Relaxed structures: Zn0.375Mg0.625S/ZnS on ZnS(001)

Each layer is strained to the substrate's lattice, and an alloy is one quasirandom cell.

Bulk Zn0.375Mg0.625S, strained in its (001) plane (10 Mg, 16 S and 6 Zn atoms), relaxed in r2SCAN+rVV10:
32
Lattice="7.5957 0 0 0 7.5957 0 0 0 11.5358" pbc="T T T"
Mg 3.798 0.004 0.744
Zn 0 0.027 0.768
Mg 0 3.781 0.766
Mg 3.798 3.763 0.763
S 1.846 0.052 2.184
S 5.749 0.052 2.184
S 1.899 3.747 2.255
S 5.697 3.747 2.255
Zn 1.878 1.876 3.642
Zn 5.718 1.876 3.642
Mg 1.876 5.721 3.64
Mg 5.719 5.721 3.64
S 3.798 1.85 4.979
S 0 1.894 5.046
S 0 5.69 5.146
S 3.798 5.757 5.075
Zn 0.001 0.016 6.445
Zn 3.799 0.028 6.437
Zn 0 3.772 6.456
Mg 3.797 3.79 6.454
S 1.901 0.011 7.803
S 5.697 0.011 7.802
S 1.842 3.794 7.876
S 5.753 3.794 7.876
Mg 1.875 1.879 9.338
Mg 5.72 1.88 9.338
Mg 1.873 5.722 9.341
Mg 5.722 5.722 9.341
S 3.798 1.889 10.784
S 3.798 5.679 10.811
S 0 1.846 10.856
S 0 5.758 10.888

A superlattice of the two layers (15 Mg, 48 S and 33 Zn atoms), relaxed in r2SCAN:
96
Lattice="7.5957 0 0 0 7.5957 0 0 0 33.4168" pbc="T T T"
Zn 0 0.028 0.781
Mg 3.798 0.023 0.781
Mg 0 3.776 0.809
Mg 3.798 3.772 0.805
S 1.842 0.048 2.209
S 5.754 0.048 2.209
S 1.898 3.752 2.289
S 5.698 3.752 2.289
Zn 1.876 1.874 3.665
Zn 5.72 1.874 3.665
Mg 1.877 5.722 3.675
Mg 5.719 5.722 3.675
S 3.798 1.84 5
S 0 1.895 5.07
S 3.798 5.747 5.104
S 0 5.695 5.17
Zn 0.001 0.019 6.471
Zn 3.799 0.021 6.462
Zn 0 3.775 6.476
Mg 3.798 3.772 6.47
S 1.901 0.01 7.824
S 5.697 0.01 7.824
S 1.846 3.793 7.89
S 5.75 3.793 7.89
Mg 1.876 1.881 9.346
Mg 5.72 1.881 9.346
Mg 1.876 5.72 9.349
Mg 5.72 5.72 9.349
S 3.798 1.897 10.787
S 3.798 5.691 10.814
S 0 1.846 10.864
S 0 5.755 10.89
Zn 0 0.022 12.313
Mg 3.798 0.015 12.279
Mg 0 3.782 12.307
Mg 3.798 3.775 12.291
S 1.857 0.041 13.727
S 5.738 0.041 13.727
S 1.903 3.752 13.779
S 5.692 3.752 13.779
Zn 1.888 1.883 15.165
Zn 5.708 1.883 15.165
Mg 1.889 5.706 15.185
Mg 5.706 5.706 15.185
S 0 1.892 16.545
S 3.798 1.886 16.525
S 3.798 5.7 16.641
S 0 5.699 16.659
Zn 3.798 0.024 17.94
Zn 0 3.769 17.939
Zn 3.798 3.767 17.929
Zn 0 0.026 17.951
S 1.901 0.019 19.292
S 5.694 0.019 19.292
S 1.902 3.777 19.283
S 5.693 3.777 19.283
Zn 1.9 5.695 20.613
Zn 5.695 5.695 20.613
Zn 1.9 1.9 20.655
Zn 5.695 1.9 20.655
S 0 1.9 21.995
S 3.798 1.9 21.997
S 0 5.697 21.966
S 3.798 5.697 21.968
Zn 0 3.806 23.329
Zn 3.798 3.806 23.329
Zn 0 7.589 23.329
Zn 3.798 7.589 23.329
S 1.899 3.801 24.672
S 5.696 3.801 24.672
S 1.9 7.594 24.675
S 5.695 7.594 24.675
Zn 1.902 1.902 26.017
Zn 5.694 1.902 26.017
Zn 1.902 5.696 26.019
Zn 5.694 5.696 26.019
S 0 1.903 27.361
S 3.798 1.906 27.373
S 0 5.695 27.357
S 3.798 5.692 27.37
Zn 0 3.802 28.709
Zn 3.798 3.802 28.735
Zn 0 7.594 28.698
Zn 3.798 7.594 28.709
S 1.894 7.589 30.047
S 5.701 7.589 30.047
S 1.886 3.805 30.071
S 5.71 3.805 30.071
Zn 1.885 1.887 31.393
Zn 5.711 1.887 31.393
Zn 1.884 5.71 31.42
Zn 5.711 5.71 31.42
S 3.798 1.904 32.708
S 0 1.856 32.759
S 0 5.745 32.804
S 3.798 5.69 32.753
